Relaxed structures: CH on ZrSSe

In the stack, the two sheets are strained by up to about 3% to share a cell.

The stack (C18H18S4Se4Zr4), relaxed in r2SCAN+rVV10:
48
Lattice="7.5242 0 0 -3.7621 6.5161 0 0 0 22.4458" pbc="T T F"
S 0 2.172 7.009
S 3.762 2.172 7.009
S -1.881 5.43 7.009
S 1.881 5.43 7.009
Zr 0 0 8.385
Zr 3.762 0 8.385
Zr -1.881 3.258 8.385
Zr 1.881 3.258 8.385
Se 1.881 1.086 9.999
Se 5.644 1.085 9.998
Se 0 4.344 9.999
Se 3.762 4.345 9.998
H 0.31 1.618 12.77
H 2.819 1.619 12.772
H 5.326 1.619 12.774
H -0.945 3.79 12.772
H 1.564 3.79 12.77
H 4.073 3.789 12.774
H -2.198 5.962 12.77
H 0.31 5.963 12.77
H 2.818 5.962 12.77
C 0.31 1.618 13.877
C 2.818 1.618 13.878
C 5.326 1.618 13.88
C -0.945 3.79 13.878
C 1.564 3.79 13.877
C 4.072 3.789 13.88
C -2.198 5.962 13.877
C 0.31 5.962 13.877
C 2.818 5.962 13.877
C 0.31 0.17 14.342
C 2.818 0.17 14.342
C 5.326 0.17 14.342
C -0.944 2.342 14.343
C 1.564 2.342 14.342
C 4.072 2.342 14.344
C -2.198 4.514 14.343
C 0.31 4.514 14.342
C 2.818 4.514 14.342
H 0.31 0.17 15.448
H 2.818 0.17 15.448
H 5.326 0.17 15.449
H -0.944 2.342 15.449
H 1.564 2.342 15.448
H 4.072 2.342 15.45
H -2.198 4.514 15.449
H 0.31 4.514 15.448
H 2.818 4.514 15.449
